Relaxed structures: Fm-3m NbN(100) on Pm-3m NiAl(110)

6 cells of NbN(100) on 5 of NiAl(110), with [01-3] along [1-1-2]; the film is strained by +2.6% and −3.3% in the plane and +0.4% along its normal. The learned potential PET-MAD placed the film on the substrate, for up to three pairs of terminations. DFT then relaxed up to 6 Å on each side of the interface, with the rest of the substrate held and the rest of the film rigid, and the same atoms of each slab alone.

The interface (30 Al, 36 N, 36 Nb and 30 Ni atoms), relaxed in r2SCAN+rVV10:
132
Lattice="-5.7145 4.0408 0 -2.8572 -8.0815 0 0 0 38.4" pbc="T T F"
Al -7.144 -4.037 7.223
Al -4.286 -4.037 7.223
Al -1.429 -4.037 7.223
Al -4.286 0.004 7.223
Al -1.429 0.003 7.223
Ni -5.715 -6.059 7.361
Ni -2.857 -6.059 7.361
Ni -5.715 -2.018 7.361
Ni -2.857 -2.018 7.361
Ni -5.715 2.023 7.361
Al -4.287 -6.061 9.284
Ni -5.715 -4.041 9.338
Ni -2.858 -4.041 9.338
Al -7.144 -2.02 9.284
Al -4.287 -2.02 9.284
Al -1.429 -2.02 9.284
Ni -5.715 0 9.338
Ni -2.858 0 9.338
Ni -0.001 0 9.338
Al -4.287 2.02 9.284
Ni -2.857 -6.061 11.307
Al -7.144 -4.041 11.316
Al -4.286 -4.041 11.316
Al -1.429 -4.041 11.316
Ni -5.714 -2.021 11.307
Ni -2.857 -2.021 11.307
Al -4.286 0 11.316
Al -1.429 0 11.316
Ni -5.714 2.02 11.307
Ni -2.857 2.02 11.307
Ni -2.863 -8.064 13.323
Al -4.285 -6.062 13.33
Ni -5.713 -4.057 13.316
Ni -2.848 -4.029 13.338
Al -7.141 -2.013 13.321
Al -4.281 -2.021 13.331
Al -1.433 -2.02 13.33
Ni -2.864 -0.011 13.344
Al -4.285 2.012 13.318
Ni -5.709 -0.002 13.377
Ni -2.83 -6.025 15.341
Al -7.148 -4.039 15.337
Al -4.288 -4.045 15.338
Ni -5.709 -2.066 15.313
Ni -2.883 1.986 15.335
Ni -5.712 2.065 15.299
Ni -2.861 -2.027 15.369
Al -7.096 0.013 15.409
Al -4.327 -0.019 15.439
Al -1.435 -0.001 15.358
Al -4.287 -6.063 17.289
Ni -5.708 -3.991 17.324
Ni -2.855 -4.002 17.339
Al -4.261 2.005 17.347
Al -7.155 -1.996 17.354
Al -1.375 -2.02 17.404
Ni -2.856 -0.053 17.363
Ni -0.016 -0.042 17.359
Al -4.3 -2.031 17.473
Ni -5.655 -0.005 18.155
Nb -3.7 -7.385 19.643
Nb -5.026 -4.787 19.634
Nb -2.243 -3.456 19.765
N -4.269 -2.783 20.034
Nb -3.592 -0.645 20.004
Nb -5.222 2.119 19.997
Nb -6.328 -2.138 20.068
N -5.834 -0.001 20.091
N -2.98 -5.422 20.211
N -7.196 -4.058 20.193
N -1.554 -1.343 20.158
N -2.91 1.379 20.185
N -3.639 -7.424 22.068
Nb -4.465 -2.625 22.128
N -5.169 -4.674 22.202
N -2.235 -3.385 22.18
N -3.525 -0.683 22.21
N -4.963 1.936 22.224
Nb -7.371 -4.047 22.315
N -6.646 -2.03 22.291
Nb -1.399 -1.408 22.305
Nb -5.687 -0.109 22.269
Nb -2.762 1.325 22.303
Nb -3.037 -5.369 22.353
Nb -3.638 -7.456 24.409
Nb -4.912 -4.868 24.42
Nb -2.323 -3.38 24.412
N -4.331 -2.796 24.376
Nb -3.859 -0.681 24.374
N -5.936 0.095 24.439
Nb -5.256 2.126 24.447
N -2.748 -5.485 24.529
N -7.085 -4.044 24.488
Nb -6.297 -2.025 24.522
N -1.722 -1.322 24.502
N -3.064 1.312 24.487
N -3.663 -7.426 26.63
Nb -2.949 -5.406 26.63
N -5.092 -4.733 26.63
Nb -7.235 -4.059 26.63
N -2.235 -3.386 26.63
Nb -4.378 -2.712 26.63
N -6.521 -2.039 26.63
Nb -1.52 -1.365 26.63
N -3.663 -0.692 26.63
Nb -5.806 -0.018 26.63
Nb -2.949 1.329 26.63
N -5.092 2.002 26.63
N -2.94 -5.412 28.796
N -7.226 -4.065 28.796
N -4.369 -2.718 28.796
N -1.512 -1.371 28.796
N -5.798 -0.024 28.796
N -2.94 1.323 28.796
Nb -3.653 -7.432 28.994
Nb -5.082 -4.738 28.994
Nb -2.225 -3.391 28.994
Nb -6.51 -2.044 28.994
Nb -3.653 -0.697 28.994
Nb -5.082 1.997 28.994
Nb -2.939 -5.409 30.915
Nb -7.225 -4.062 30.915
Nb -4.368 -2.715 30.915
Nb -1.51 -1.368 30.915
Nb -5.796 -0.021 30.915
Nb -2.939 1.326 30.915
N -3.652 -7.429 31.193
N -5.081 -4.735 31.193
N -2.224 -3.388 31.193
N -6.509 -2.041 31.193
N -3.652 -0.694 31.193
N -5.081 2 31.193

The strained slab of Fm-3m NbN(100) alone (36 N and 36 Nb atoms), relaxed in r2SCAN+rVV10:
72
Lattice="-5.7145 4.0408 0 -2.8572 -8.0815 0 0 0 25.6" pbc="T T F"
N -2.489 -5.505 7.097
N -6.733 -4.179 7.051
N -2.401 1.197 7.082
N -3.907 -2.806 7.16
N -0.964 -1.502 7.155
N -5.289 -0.136 7.215
Nb -3.112 -7.557 7.449
Nb -4.623 -4.847 7.452
Nb -1.745 -3.501 7.482
Nb -6.078 -2.149 7.47
Nb -3.081 -0.823 7.484
Nb -4.49 1.866 7.469
Nb -2.393 -5.557 9.407
Nb -6.741 -4.209 9.406
Nb -3.894 -2.836 9.428
Nb -1.194 -1.44 9.427
Nb -5.476 -0.118 9.448
Nb -2.548 1.224 9.419
N -3.185 -7.557 9.531
N -4.54 -4.885 9.539
N -1.824 -3.492 9.61
N -5.984 -2.198 9.584
N -3.328 -0.779 9.585
N -4.717 1.886 9.552
N -2.375 -5.547 11.65
N -6.66 -4.196 11.638
N -2.385 1.197 11.645
N -3.81 -2.849 11.669
N -0.972 -1.496 11.661
N -5.255 -0.151 11.678
Nb -3.07 -7.57 11.812
Nb -4.492 -4.879 11.819
Nb -1.651 -3.52 11.831
Nb -5.92 -2.184 11.83
Nb -3.095 -0.816 11.815
Nb -4.515 1.871 11.805
N -3.506 -7.49 13.899
Nb -2.792 -5.47 13.899
N -4.935 -4.796 13.899
Nb -7.078 -4.123 13.899
N -2.077 -3.449 13.899
Nb -4.22 -2.776 13.899
N -6.363 -2.103 13.899
Nb -1.363 -1.429 13.899
N -3.506 -0.756 13.899
Nb -5.649 -0.082 13.899
Nb -2.792 1.265 13.899
N -4.935 1.938 13.899
N -2.783 -5.476 16.065
N -7.069 -4.129 16.065
N -4.212 -2.782 16.065
N -1.354 -1.435 16.065
N -5.64 -0.088 16.065
N -2.783 1.259 16.065
Nb -3.496 -7.495 16.262
Nb -4.925 -4.802 16.262
Nb -2.067 -3.455 16.262
Nb -6.353 -2.108 16.262
Nb -3.496 -0.761 16.262
Nb -4.925 1.933 16.262
Nb -2.782 -5.473 18.184
Nb -7.068 -4.126 18.184
Nb -4.21 -2.779 18.184
Nb -1.353 -1.432 18.184
Nb -5.639 -0.085 18.184
Nb -2.782 1.262 18.184
N -3.495 -7.493 18.462
N -4.923 -4.799 18.462
N -2.066 -3.452 18.462
N -6.352 -2.105 18.462
N -3.495 -0.758 18.462
N -4.923 1.936 18.462
